Relaxed structures from a DFT study of interstitial Ag in GeSi3 (P-4m2)

They can include metastable forms and reference structures, such as a clean host or a free molecule. Learned potentials proposed many of the starting structures, and made any amorphous part.

A periodic cell (AgGe12Si36, charge +1), relaxed in r2SCAN:
49
Lattice="-3.8855 -7.7711 -5.4926 3.8855 -7.7711 5.4926 -7.7711 3.8855 5.4926" pbc="T T T"
Si -1.937 -9.732 -2.729
Si -5.921 -5.86 -2.669
Si -1.945 -5.849 -2.69
Si -1.967 -11.685 -1.418
Si -5.829 -7.817 -1.375
Si -1.936 -7.804 -1.386
Si -5.804 -3.892 -1.396
Si -1.93 -3.894 -1.389
Ge -0.055 -11.639 0.01
Ge -7.762 -7.796 0.031
Ge -3.878 -7.793 0.011
Ge 0.003 -7.782 0.016
Ge -7.725 -3.929 0.02
Ge -3.868 -3.905 0.013
Ge 0.006 -3.903 0.019
Ge -0.036 -0.051 0.011
Si -3.875 -9.737 1.395
Si 0.002 -9.716 1.414
Si -7.776 -5.86 1.419
Si -3.864 -5.85 1.397
Si -0.002 -5.846 1.408
Si -3.854 -1.966 1.405
Si 0.016 -1.974 1.421
Si -0.121 -13.616 1.488
Si -7.659 -1.96 1.498
Si -5.83 -9.731 2.707
Si -1.943 -9.738 2.746
Si -5.814 -5.783 2.714
Si 1.935 -9.739 2.758
Si 1.934 -5.855 2.752
Si -1.937 -5.849 2.756
Si -5.733 -1.962 2.823
Si -1.926 -1.968 2.759
Si -5.817 -11.748 4.019
Si -5.836 -7.714 4.019
Si -1.92 -7.8 4.074
Si 1.93 -7.793 4.077
Si -5.815 -3.908 4.124
Si -1.942 -3.912 4.089
Si -5.813 -0.019 4.126
Ge -3.84 -7.764 5.498
Ge 0.004 -7.802 5.503
Ge -3.871 -3.908 5.507
Ge -0.008 -3.904 5.496
Ag -5.835 -9.724 5.555
Si -0.015 -5.852 6.877
Si -3.907 -5.841 6.903
Si -3.907 -1.971 6.899
Si -1.952 -5.913 8.207

A periodic cell (AgGe12Si36, charge -1), relaxed in r2SCAN:
49
Lattice="-3.8855 -7.7711 -5.4926 3.8855 -7.7711 5.4926 -7.7711 3.8855 5.4926" pbc="T T T"
Si -1.939 -9.716 -2.736
Ag -3.905 -7.775 -2.734
Si -5.851 -5.823 -2.743
Si -1.952 -3.899 -1.454
Si -1.93 -11.647 -1.413
Si -5.837 -3.889 -1.405
Si -5.957 -7.776 -1.33
Si -1.849 -7.759 -1.329
Ge -3.868 -11.646 0.005
Ge -7.793 -3.885 -0.011
Ge -3.869 -3.891 -0.008
Ge -3.899 -7.76 0.078
Si -0.024 -13.512 1.309
Si -0.006 -2.032 1.306
Si -3.88 -9.716 1.427
Si -0.003 -9.717 1.415
Si -7.783 -5.794 1.424
Si -3.881 -5.802 1.432
Si 0.007 -5.826 1.416
Si -3.892 -1.963 1.401
Si -7.768 -1.947 1.39
Si -5.821 -9.708 2.738
Si -5.818 -5.814 2.739
Si -1.956 -1.963 2.744
Si -9.704 -1.929 2.722
Si -5.822 -1.947 2.739
Si -1.936 -9.711 2.764
Si -1.93 -5.83 2.761
Si 1.93 -5.828 2.774
Si -5.839 -11.66 4.037
Si -5.765 -7.757 4.029
Si -1.914 -7.774 4.085
Si 1.901 -7.787 4.056
Si -5.826 -3.881 4.084
Si -1.935 -3.888 4.079
Si -5.796 -0.011 4.056
Ge -7.712 -7.689 5.422
Ge -7.758 -0.084 5.413
Ge -3.858 -7.772 5.491
Ge 0.01 -7.785 5.521
Ge -3.876 -3.888 5.495
Ge -7.697 -3.884 5.574
Ge -3.963 -0.012 5.612
Si -3.891 -5.83 6.89
Si -0.006 -5.831 6.882
Si -3.911 -1.989 6.943
Si -5.826 -5.845 8.225
Si -1.94 -5.839 8.224
Ge -3.902 -3.885 10.905

A periodic cell (AgGe12Si36, atomic moments summing to 0.3 μB), relaxed in r2SCAN:
49
Lattice="-3.8855 -7.7711 -5.4926 3.8855 -7.7711 5.4926 -7.7711 3.8855 5.4926" pbc="T T T"
Ag -3.903 -7.774 -2.724
Si -5.855 -5.815 -2.744
Si -1.944 -11.652 -1.414
Si -5.83 -3.883 -1.404
Si -1.963 -3.893 -1.439
Si -5.957 -7.773 -1.322
Si -1.838 -7.762 -1.322
Ge -3.873 -11.652 0.005
Ge -7.78 -3.885 -0.01
Ge -3.88 -3.886 -0.005
Ge -3.893 -7.765 0.075
Si -0.017 -13.51 1.305
Si -0.004 -2.032 1.304
Si -3.878 -9.727 1.422
Si 0.002 -9.72 1.42
Si -7.772 -5.799 1.417
Si -3.877 -5.801 1.422
Si 0.006 -5.825 1.421
Si -3.892 -1.954 1.394
Si -7.765 -1.949 1.389
Si -5.82 -9.711 2.742
Si -5.816 -5.819 2.742
Si -5.824 -1.95 2.739
Si -1.962 -1.963 2.745
Si -9.701 -1.929 2.727
Si -1.938 -9.711 2.76
Si -9.703 -5.833 2.752
Si -1.934 -5.828 2.76
Si 1.937 -5.829 2.765
Si -5.822 -11.661 4.05
Si -5.781 -7.763 4.05
Si -1.927 -7.772 4.087
Si 1.905 -7.784 4.06
Si -5.809 -3.884 4.08
Si -1.929 -3.889 4.086
Si -5.817 -0.008 4.056
Ge -7.737 -7.689 5.422
Ge -7.773 -0.083 5.418
Ge -3.868 -7.774 5.494
Ge 0.003 -7.781 5.507
Ge -3.871 -3.889 5.493
Ge -7.68 -3.885 5.568
Ge -3.98 -0.009 5.594
Si -3.887 -5.831 6.886
Si -0.007 -5.834 6.88
Si -3.898 -1.981 6.929
Si -5.822 -5.841 8.228
Si -1.942 -5.834 8.224
Ge -3.896 -3.884 10.905

A periodic cell (AgGe12Si36, charge +1), relaxed in r2SCAN:
49
Lattice="-3.8855 -7.7711 -5.4926 3.8855 -7.7711 5.4926 -7.7711 3.8855 5.4926" pbc="T T T"
Ag -3.881 -7.772 -2.723
Si -5.864 -5.805 -2.748
Si -1.955 -11.66 -1.413
Si -5.826 -3.879 -1.403
Si -1.972 -3.889 -1.424
Si -5.949 -7.772 -1.324
Si -1.822 -7.767 -1.313
Ge -3.877 -11.658 0.007
Ge -7.771 -3.885 -0.008
Ge -3.89 -3.88 0.001
Ge -3.885 -7.769 0.07
Si -0.017 -13.505 1.305
Si 0 -2.034 1.306
Si -3.879 -9.736 1.415
Si 0.005 -9.722 1.429
Si -7.759 -5.807 1.407
Si -3.876 -5.801 1.413
Si 0.007 -5.823 1.429
Si -7.761 -1.951 1.386
Si -3.894 -1.941 1.388
Si -5.822 -9.716 2.745
Si -9.69 -5.84 2.749
Si -5.815 -5.824 2.746
Si -5.827 -1.954 2.739
Si -1.967 -1.964 2.744
Si -9.695 -1.932 2.732
Si -1.943 -9.711 2.758
Si -1.94 -5.827 2.758
Si 1.946 -5.83 2.757
Si -5.81 -11.661 4.064
Si -5.798 -7.77 4.066
Si -1.943 -7.771 4.087
Si 1.907 -7.781 4.066
Si -5.794 -3.887 4.078
Si -1.923 -3.891 4.091
Si -5.836 -0.006 4.051
Ge -7.759 -7.688 5.426
Ge -7.784 -0.082 5.427
Ge -3.879 -7.774 5.496
Ge -0.008 -7.776 5.493
Ge -3.864 -3.89 5.49
Ge -7.662 -3.886 5.568
Ge -3.988 -0.007 5.568
Si -3.886 -5.832 6.882
Si -0.015 -5.837 6.878
Si -3.887 -1.971 6.912
Si -5.818 -5.837 8.234
Si -1.949 -5.828 8.225
Ge -3.895 -3.883 10.908

A periodic cell (AgGe12Si36, charge +1), relaxed in r2SCAN:
49
Lattice="-3.8855 -7.7711 -5.4926 3.8855 -7.7711 5.4926 -7.7711 3.8855 5.4926" pbc="T T T"
Si -1.941 -9.681 -2.715
Si -5.823 -5.821 -2.742
Si -1.941 -5.814 -2.738
Si -1.83 -3.846 -1.463
Si -1.933 -11.627 -1.39
Si -5.807 -7.744 -1.39
Si -1.928 -7.741 -1.385
Si -5.815 -3.867 -1.439
Ge -7.899 -3.869 -0.086
Ge -3.736 -3.871 -0.066
Ge -0.025 -15.514 0.024
Ge -3.869 -11.634 0.017
Ge -0.008 -11.63 0.031
Ge -3.87 -7.762 0.013
Ge -7.736 -7.744 0.019
Ge -0.006 -7.739 0.037
Ge 0.028 -3.85 0.042
Si 0.002 -13.575 1.413
Si -3.875 -9.697 1.41
Si 0.007 -9.687 1.415
Si -7.786 -5.825 1.423
Si -3.829 -5.838 1.418
Si 0.02 -5.798 1.424
Ag -5.828 -3.832 1.369
Si -7.789 -1.891 1.405
Si -3.839 -1.889 1.423
Si 0.013 -1.906 1.42
Si -5.828 -9.673 2.734
Si -1.935 -9.68 2.753
Si -5.803 -5.869 2.844
Si -1.91 -5.796 2.778
Si 1.956 -5.794 2.768
Si -1.914 -1.915 2.779
Si -5.818 -1.824 2.853
Si -5.929 -11.622 4.025
Si -5.83 -7.8 4.147
Si -1.935 -7.748 4.094
Si 1.936 -7.738 4.1
Si -1.917 -3.855 4.104
Si -5.805 0.108 4.15
Si -5.81 -3.848 4.173
Ge -3.867 -7.734 5.499
Ge -0.004 -7.74 5.502
Ge -3.84 -3.845 5.518
Si -3.877 -5.796 6.884
Si 0.009 -5.804 6.899
Si -3.884 -1.906 6.905
Si -5.81 -5.774 8.23
Si -1.944 -5.795 8.222

A periodic cell (AgGe24Si72, atomic moments summing to 0.2 μB), relaxed in r2SCAN:
97
Lattice="7.7711 0 -10.9852 3.8855 11.6566 -5.4926 7.7711 3.8855 10.9852" pbc="T T T"
Ag 11.642 11.656 -13.706
Si 9.714 7.765 -12.389
Si 9.588 11.665 -12.308
Si 13.705 11.656 -12.313
Ge 11.652 7.764 -10.987
Ge 11.65 11.654 -10.903
Si 7.765 2.056 -9.651
Si 11.65 5.832 -9.572
Si 7.767 5.853 -9.577
Si 7.759 9.695 -9.557
Si 11.652 9.689 -9.551
Si 15.537 13.62 -9.561
Si 9.737 1.976 -8.23
Si 9.707 5.836 -8.241
Si 9.704 9.711 -8.231
Si 13.596 9.709 -8.225
Si 5.82 3.904 -6.894
Si 9.697 3.912 -6.887
Si 5.835 7.766 -6.915
Si 9.701 7.777 -6.895
Si 13.595 7.771 -6.891
Si 5.842 11.661 -6.92
Si 9.707 11.66 -6.9
Si 13.589 11.66 -6.894
Ge 7.757 3.892 -5.49
Ge 11.644 3.887 -5.495
Ge 7.762 7.766 -5.493
Ge 11.646 7.777 -5.5
Ge 15.53 11.65 -5.494
Ge 7.767 11.66 -5.5
Ge 11.644 11.663 -5.498
Si 3.877 9.615 -4.167
Si 3.875 1.967 -4.063
Si 7.761 1.974 -4.06
Si 3.879 5.809 -4.074
Si 7.767 5.835 -4.08
Si 11.644 5.84 -4.094
Si 7.784 9.722 -4.097
Si 11.645 9.727 -4.094
Si 15.531 9.714 -4.084
Si 11.646 13.605 -4.084
Si 15.513 13.604 -4.096
Si 13.585 5.829 -2.764
Si 5.857 9.679 -2.751
Si 13.583 9.719 -2.758
Si 17.477 9.716 -2.754
Si 17.441 13.573 -2.752
Si 5.818 1.946 -2.735
Si 9.707 1.943 -2.737
Si 5.825 5.817 -2.749
Si 9.71 5.825 -2.747
Si 9.713 9.711 -2.746
Si 13.584 13.595 -2.743
Si 1.949 3.896 -1.423
Si 5.814 3.89 -1.398
Si 9.703 3.89 -1.4
Si 13.574 3.895 -1.424
Si 5.821 7.755 -1.402
Si 9.705 7.772 -1.409
Si 13.566 7.78 -1.433
Si 9.731 11.659 -1.413
Si 13.597 11.656 -1.407
Ge 15.528 7.857 -0.075
Ge 3.874 3.889 0.001
Ge 7.759 3.885 0
Ge 11.647 3.888 -0.004
Ge 7.765 7.763 -0.007
Ge 11.644 7.778 -0.005
Ge 11.663 11.658 -0.002
Ge 15.541 11.661 -0.012
Ge 7.852 11.648 0.067
Si 3.887 1.948 1.402
Si 7.761 5.831 1.41
Si 11.628 5.837 1.398
Si 7.768 9.688 1.428
Si 11.648 9.72 1.408
Si 11.649 13.606 1.406
Si 5.822 1.944 2.749
Si 5.822 5.83 2.748
Si 13.555 5.859 2.743
Si 9.71 9.7 2.749
Si 13.597 9.71 2.733
Si 9.71 13.603 2.743
Si 13.587 13.591 2.746
Si 9.698 5.83 2.75
Si 5.81 3.891 4.087
Si 9.68 3.89 4.081
Si 9.709 7.771 4.094
Si 9.686 11.656 4.069
Ge 11.648 11.564 5.429
Ge 7.747 3.886 5.489
Ge 7.766 7.767 5.493
Ge 11.65 7.762 5.49
Ge 11.556 3.883 5.565
Si 7.763 5.831 6.9
Si 9.702 5.833 8.237
Ge 7.765 3.892 10.916

A periodic cell (AgGe24Si72, charge +1), relaxed in r2SCAN:
97
Lattice="7.7711 0 -10.9852 3.8855 11.6566 -5.4926 7.7711 3.8855 10.9852" pbc="T T T"
Si 9.711 7.794 -12.379
Si 9.704 11.644 -12.37
Si 13.598 11.642 -12.377
Ge 11.657 7.78 -10.985
Ge 11.653 11.659 -10.981
Si 7.766 5.851 -9.565
Si 11.651 5.857 -9.562
Si 7.78 9.709 -9.593
Si 11.656 9.717 -9.583
Si 15.535 13.598 -9.582
Si 7.659 1.945 -9.508
Si 9.712 1.948 -8.184
Si 9.707 5.836 -8.232
Si 9.716 9.711 -8.242
Si 13.597 9.718 -8.24
Si 5.827 11.567 -6.962
Si 5.815 3.899 -6.878
Si 9.709 3.906 -6.88
Si 5.825 7.754 -6.886
Si 9.716 7.777 -6.891
Si 13.595 7.779 -6.897
Si 9.738 11.661 -6.916
Si 13.598 11.661 -6.903
Ge 7.763 3.886 -5.487
Ge 11.654 3.886 -5.486
Ge 7.773 7.765 -5.495
Ge 11.657 7.773 -5.492
Ge 7.822 11.61 -5.492
Ge 11.663 11.656 -5.495
Ge 15.534 11.663 -5.499
Ge 19.37 15.498 -5.495
Si 3.895 1.945 -4.099
Si 7.774 1.944 -4.092
Si 3.895 5.835 -4.101
Si 7.771 5.828 -4.091
Si 11.647 5.83 -4.092
Si 3.885 9.694 -4.075
Si 7.768 9.69 -4.074
Si 11.652 9.714 -4.095
Si 15.524 9.721 -4.104
Si 11.68 13.601 -4.1
Si 15.542 13.597 -4.091
Si 5.831 1.948 -2.755
Si 13.59 5.834 -2.754
Si 13.59 9.724 -2.751
Si 17.481 9.792 -2.795
Si 9.71 1.948 -2.745
Si 5.831 5.837 -2.75
Si 9.709 5.832 -2.744
Si 5.825 9.71 -2.741
Si 9.716 9.708 -2.746
Si 9.796 13.6 -2.688
Si 13.607 13.603 -2.745
Si 17.479 13.608 -2.747
Si 1.941 3.985 -1.465
Si 5.851 3.889 -1.42
Si 9.711 3.89 -1.405
Si 13.567 3.889 -1.424
Si 5.828 7.77 -1.398
Si 9.706 7.771 -1.401
Si 13.567 7.776 -1.421
Si 9.714 11.637 -1.39
Si 13.592 11.66 -1.405
Ag 1.939 1.947 0.035
Ge 3.937 3.939 0.006
Ge 7.775 3.894 0.002
Ge 11.646 3.882 0.002
Ge 7.768 7.775 0.004
Ge 11.643 7.775 0.004
Ge 15.483 7.82 0
Ge 11.655 11.646 0.003
Ge 7.769 11.657 0.006
Ge 15.535 11.658 -0.007
Si 7.76 5.834 1.403
Si 11.626 5.828 1.396
Si 7.768 9.715 1.405
Si 11.651 9.711 1.408
Si 11.638 13.594 1.39
Si 3.993 1.944 1.477
Si 9.696 5.831 2.748
Si 9.708 9.715 2.747
Si 13.595 13.528 2.699
Si 9.705 13.594 2.743
Si 5.828 5.837 2.752
Si 13.511 5.828 2.804
Si 13.59 9.709 2.75
Si 5.83 3.903 4.106
Si 9.71 3.889 4.087
Si 9.704 7.773 4.087
Si 9.704 11.656 4.087
Ge 7.775 3.889 5.495
Ge 11.643 3.884 5.497
Ge 7.765 7.777 5.488
Ge 11.64 7.776 5.495
Ge 11.648 11.658 5.485
Si 7.755 5.834 6.886
Si 9.71 5.834 8.196

A periodic cell (AgGe12Si36, charge +1), relaxed in r2SCAN:
49
Lattice="-3.8855 -7.7711 -5.4926 3.8855 -7.7711 5.4926 -7.7711 3.8855 5.4926" pbc="T T T"
Si -5.838 -5.853 -2.758
Si -1.931 -9.809 -2.653
Si -1.945 -5.748 -2.655
Si -5.706 -3.881 -1.493
Si -5.825 -7.773 -1.399
Si -1.924 -3.814 -1.352
Si -1.952 -11.738 -1.35
Si -1.934 -7.778 -1.343
Ge -7.62 -3.888 -0.096
Ge -3.9 -7.773 0.02
Ge -3.866 -3.883 0.033
Si -0.021 -13.588 1.393
Si -3.893 -9.717 1.402
Si -0.004 -9.714 1.38
Si -7.736 -5.857 1.401
Si -3.88 -5.833 1.41
Si -0.015 -5.822 1.399
Ag -9.703 -3.893 1.368
Si -0.019 -1.957 1.413
Si -7.744 -1.925 1.403
Si -3.886 -1.936 1.408
Si -5.832 -9.71 2.741
Si -1.938 -9.687 2.722
Si -5.813 -5.825 2.759
Si -1.944 -5.827 2.755
Si -5.818 -1.947 2.761
Si -1.951 -1.938 2.762
Si -5.822 -11.663 4.049
Si 1.825 -7.777 4.002
Si -5.83 -7.776 4.076
Si -1.959 -7.769 4.087
Si -5.815 -3.886 4.086
Si -1.944 -3.886 4.083
Si -5.817 -0.004 4.083
Ge 3.748 -7.775 5.388
Ge -7.756 -7.769 5.49
Ge -3.901 -7.769 5.488
Ge -0.034 -7.774 5.505
Ge -7.737 -3.876 5.504
Ge -3.88 -3.888 5.493
Ge -0.023 -3.889 5.51
Ge -7.738 0.003 5.504
Ge -3.884 -0.014 5.49
Si -3.883 -5.831 6.882
Si -0.014 -5.832 6.893
Si -3.882 -1.952 6.887
Si -5.837 -5.839 8.203
Si -1.95 -5.845 8.235
Si -5.838 -1.94 8.206

A periodic cell (AgGe12Si36, charge +1), relaxed in HSE06:
49
Lattice="-3.8855 -7.7711 -5.4926 3.8855 -7.7711 5.4926 -7.7711 3.8855 5.4926" pbc="T T T"
Si -1.938 -9.733 -2.733
Si -5.911 -5.858 -2.675
Si -1.943 -5.845 -2.675
Si -1.969 -11.683 -1.413
Si -5.831 -7.814 -1.375
Si -1.939 -7.808 -1.381
Si -5.802 -3.892 -1.396
Si -1.931 -3.885 -1.38
Ge -0.057 -11.635 0.01
Ge -7.763 -7.794 0.028
Ge -3.882 -7.79 0.012
Ge 0.002 -7.784 0.015
Ge -7.718 -3.937 0.018
Ge -3.87 -3.902 0.015
Ge 0.008 -3.907 0.02
Ge -0.048 -0.061 0.008
Si -3.871 -9.737 1.388
Si -0.001 -9.715 1.414
Si -7.773 -5.861 1.417
Si -3.865 -5.846 1.395
Si 0 -5.848 1.407
Si -3.856 -1.964 1.405
Si 0.011 -1.979 1.421
Si -0.113 -13.621 1.484
Si -7.66 -1.963 1.495
Si -5.828 -9.733 2.698
Si -1.944 -9.733 2.749
Si 1.938 -5.85 2.749
Si -5.813 -5.782 2.715
Si 1.936 -9.736 2.755
Si -1.937 -5.845 2.754
Si -5.739 -1.961 2.821
Si -1.93 -1.969 2.762
Si -5.819 -11.752 4.024
Si -5.833 -7.713 4.019
Si -1.921 -7.794 4.077
Si 1.923 -7.79 4.077
Si -5.818 -3.906 4.125
Si -1.943 -3.912 4.096
Si -5.814 -0.019 4.127
Ge -3.837 -7.76 5.499
Ge 0.003 -7.802 5.501
Ge -3.875 -3.912 5.507
Ge -0.008 -3.91 5.499
Ag -5.832 -9.728 5.553
Si -0.011 -5.857 6.879
Si -3.902 -5.842 6.902
Si -3.904 -1.972 6.89
Si -1.948 -5.912 8.209

A periodic cell (AgGe12Si36, net moment 1 μB), relaxed in HSE06:
49
Lattice="-3.8855 -7.7711 -5.4926 3.8855 -7.7711 5.4926 -7.7711 3.8855 5.4926" pbc="T T T"
Ag -3.9 -7.775 -2.722
Si -5.86 -5.809 -2.748
Si -1.944 -11.657 -1.412
Si -5.831 -3.88 -1.403
Si -1.962 -3.888 -1.434
Si -5.955 -7.774 -1.326
Si -1.838 -7.764 -1.322
Ge -3.875 -11.654 0.005
Ge -7.776 -3.887 -0.006
Ge -3.882 -3.889 -0.005
Ge -3.893 -7.764 0.078
Si -0.012 -13.51 1.309
Si -0.002 -2.033 1.308
Si -3.88 -9.727 1.418
Si 0.006 -9.716 1.414
Si -7.765 -5.807 1.411
Si -3.877 -5.801 1.422
Si 0.009 -5.826 1.419
Si -3.897 -1.953 1.387
Si -7.76 -1.944 1.381
Si -5.822 -9.712 2.742
Si -5.815 -5.815 2.744
Si -5.824 -1.954 2.738
Si -1.97 -1.97 2.742
Si -9.689 -1.922 2.728
Si -1.937 -9.71 2.754
Si -9.692 -5.84 2.75
Si -1.932 -5.83 2.759
Si 1.94 -5.833 2.763
Si -5.818 -11.659 4.056
Si -5.793 -7.761 4.051
Si -1.93 -7.774 4.088
Si 1.911 -7.783 4.067
Si -5.807 -3.883 4.09
Si -1.932 -3.892 4.091
Si -5.826 -0.011 4.059
Ge -7.744 -7.692 5.428
Ge -7.777 -0.081 5.425
Ge -3.875 -7.77 5.486
Ge 0.002 -7.779 5.503
Ge -3.871 -3.89 5.5
Ge -7.685 -3.883 5.565
Ge -3.977 -0.01 5.582
Si -3.885 -5.835 6.887
Si -0.011 -5.834 6.878
Si -3.898 -1.974 6.923
Si -5.821 -5.837 8.229
Si -1.942 -5.833 8.228
Ge -3.892 -3.885 10.907

A periodic cell (AgGe12Si36, charge -1), relaxed in HSE06:
49
Lattice="-3.8855 -7.7711 -5.4926 3.8855 -7.7711 5.4926 -7.7711 3.8855 5.4926" pbc="T T T"
Ag -3.906 -7.776 -2.729
Si -5.853 -5.819 -2.746
Si -1.935 -11.651 -1.412
Si -5.835 -3.884 -1.406
Si -1.953 -3.891 -1.446
Si -5.957 -7.775 -1.331
Si -1.85 -7.761 -1.329
Ge -3.872 -11.651 0.004
Ge -7.785 -3.886 -0.009
Ge -3.873 -3.893 -0.007
Ge -3.899 -7.761 0.081
Si -0.016 -13.512 1.312
Si -0.006 -2.032 1.31
Si -3.882 -9.719 1.424
Si 0.003 -9.712 1.408
Si -7.776 -5.802 1.416
Si -3.882 -5.804 1.43
Si 0.008 -5.829 1.415
Si -3.898 -1.96 1.393
Si -7.763 -1.942 1.383
Si -5.82 -9.709 2.74
Si -5.818 -5.813 2.74
Si -1.966 -1.967 2.741
Si -9.693 -1.92 2.726
Si -5.824 -1.95 2.74
Si -1.934 -9.709 2.755
Si -9.699 -5.836 2.753
Si -1.93 -5.832 2.76
Si 1.935 -5.831 2.768
Si -5.833 -11.659 4.045
Si -5.778 -7.756 4.033
Si -1.918 -7.776 4.087
Si 1.908 -7.784 4.061
Si -5.82 -3.882 4.091
Si -1.939 -3.891 4.083
Si -5.808 -0.013 4.062
Ge -7.723 -7.69 5.425
Ge -7.764 -0.083 5.42
Ge -3.866 -7.77 5.484
Ge 0.01 -7.782 5.515
Ge -3.876 -3.89 5.503
Ge -7.699 -3.881 5.567
Ge -3.965 -0.013 5.601
Si -3.887 -5.835 6.891
Si -0.007 -5.833 6.881
Si -3.906 -1.982 6.937
Si -5.824 -5.84 8.225
Si -1.938 -5.838 8.229
Ge -3.897 -3.885 10.908

A periodic cell (AgGe12Si36, charge +1), relaxed in DD-RSH-CAM:
49
Lattice="-3.8855 -7.7711 -5.4926 3.8855 -7.7711 5.4926 -7.7711 3.8855 5.4926" pbc="T T T"
Si -1.938 -9.733 -2.733
Si -5.915 -5.859 -2.672
Si -1.944 -5.846 -2.674
Si -1.969 -11.683 -1.419
Si -5.83 -7.815 -1.38
Si -1.939 -7.808 -1.386
Si -5.801 -3.892 -1.401
Si -1.931 -3.885 -1.385
Ge -0.057 -11.635 0.01
Ge -7.763 -7.795 0.029
Ge -3.881 -7.79 0.012
Ge 0.002 -7.783 0.016
Ge -7.718 -3.936 0.018
Ge -3.869 -3.902 0.015
Ge 0.008 -3.907 0.02
Ge -0.048 -0.061 0.008
Si -3.871 -9.737 1.393
Si -0.001 -9.715 1.419
Si -7.774 -5.861 1.421
Si -3.864 -5.846 1.399
Si 0 -5.848 1.412
Si -3.855 -1.964 1.409
Si 0.011 -1.978 1.426
Si -0.117 -13.621 1.49
Si -7.658 -1.962 1.501
Si -5.829 -9.733 2.698
Si -1.944 -9.733 2.749
Si -5.813 -5.78 2.712
Si 1.936 -9.736 2.755
Si 1.938 -5.851 2.75
Si -1.937 -5.846 2.755
Si -5.736 -1.961 2.823
Si -1.93 -1.97 2.762
Si -5.819 -11.755 4.017
Si -5.833 -7.71 4.013
Si -1.92 -7.794 4.072
Si 1.923 -7.791 4.071
Si -5.817 -3.906 4.121
Si -1.943 -3.912 4.091
Si -5.814 -0.019 4.123
Ge -3.836 -7.76 5.498
Ge 0.003 -7.802 5.501
Ge -3.873 -3.912 5.507
Ge -0.008 -3.909 5.499
Ag -5.832 -9.727 5.552
Si -0.011 -5.857 6.882
Si -3.904 -5.842 6.907
Si -3.905 -1.972 6.895
Si -1.949 -5.914 8.206

A periodic cell (AgGe12Si36, net moment 1 μB), relaxed in DD-RSH-CAM:
49
Lattice="-3.8855 -7.7711 -5.4926 3.8855 -7.7711 5.4926 -7.7711 3.8855 5.4926" pbc="T T T"
Ag -3.9 -7.774 -2.723
Si -5.862 -5.808 -2.747
Si -1.944 -11.657 -1.416
Si -5.832 -3.879 -1.407
Si -1.962 -3.888 -1.439
Si -5.959 -7.773 -1.327
Si -1.833 -7.764 -1.324
Ge -3.875 -11.654 0.004
Ge -7.779 -3.887 -0.008
Ge -3.882 -3.889 -0.004
Ge -3.892 -7.764 0.078
Si -0.013 -13.504 1.308
Si -0.002 -2.039 1.308
Si -3.88 -9.727 1.422
Si 0.005 -9.715 1.422
Si -7.764 -5.805 1.415
Si -3.877 -5.802 1.427
Si 0.009 -5.828 1.426
Si -3.898 -1.953 1.391
Si -7.759 -1.945 1.385
Si -5.822 -9.712 2.742
Si -5.815 -5.818 2.744
Si -5.824 -1.952 2.738
Si -1.971 -1.97 2.742
Si -9.689 -1.921 2.727
Si -1.938 -9.709 2.756
Si -9.691 -5.841 2.751
Si -1.933 -5.831 2.76
Si 1.941 -5.832 2.764
Si -5.788 -7.762 4.047
Si -5.822 -11.659 4.051
Si -1.929 -7.774 4.084
Si 1.909 -7.783 4.061
Si -5.808 -3.883 4.081
Si -1.933 -3.893 4.085
Si -5.823 -0.011 4.053
Ge -7.74 -7.685 5.426
Ge -7.775 -0.088 5.423
Ge -3.871 -7.77 5.489
Ge 0.002 -7.778 5.505
Ge -3.873 -3.891 5.497
Ge -7.681 -3.883 5.568
Ge -3.98 -0.011 5.586
Si -3.885 -5.833 6.891
Si -0.012 -5.833 6.881
Si -3.897 -1.978 6.928
Si -5.821 -5.837 8.229
Si -1.942 -5.833 8.228
Ge -3.895 -3.885 10.908

A periodic cell (AgGe12Si36, charge -1), relaxed in DD-RSH-CAM:
49
Lattice="-3.8855 -7.7711 -5.4926 3.8855 -7.7711 5.4926 -7.7711 3.8855 5.4926" pbc="T T T"
Ag -3.906 -7.775 -2.732
Si -5.855 -5.817 -2.745
Si -1.933 -11.652 -1.414
Si -5.836 -3.883 -1.409
Si -1.952 -3.89 -1.45
Si -5.96 -7.774 -1.331
Si -1.845 -7.761 -1.332
Ge -3.873 -11.651 0.004
Ge -7.79 -3.886 -0.012
Ge -3.873 -3.893 -0.006
Ge -3.898 -7.761 0.081
Si -0.018 -13.506 1.31
Si -0.006 -2.037 1.309
Si -3.881 -9.718 1.426
Si 0.002 -9.71 1.417
Si -7.775 -5.798 1.419
Si -3.882 -5.805 1.434
Si 0.009 -5.831 1.423
Si -3.9 -1.96 1.397
Si -7.763 -1.944 1.386
Si -5.82 -9.707 2.741
Si -5.819 -5.817 2.741
Si -1.967 -1.968 2.741
Si -9.692 -1.919 2.725
Si -5.825 -1.947 2.74
Si -1.936 -9.708 2.757
Si -9.698 -5.838 2.754
Si -1.931 -5.834 2.761
Si 1.936 -5.83 2.771
Si -5.839 -11.659 4.04
Si -5.77 -7.757 4.031
Si -1.917 -7.776 4.082
Si 1.904 -7.784 4.055
Si -5.823 -3.882 4.081
Si -1.941 -3.892 4.077
Si -5.803 -0.013 4.057
Ge -7.717 -7.682 5.425
Ge -7.761 -0.091 5.419
Ge -3.86 -7.769 5.488
Ge 0.009 -7.782 5.517
Ge -3.88 -3.891 5.499
Ge -7.695 -3.882 5.57
Ge -3.966 -0.014 5.607
Si -3.886 -5.831 6.895
Si -0.008 -5.833 6.884
Si -3.905 -1.988 6.941
Si -5.823 -5.841 8.226
Si -1.938 -5.838 8.23
Ge -3.903 -3.885 10.909
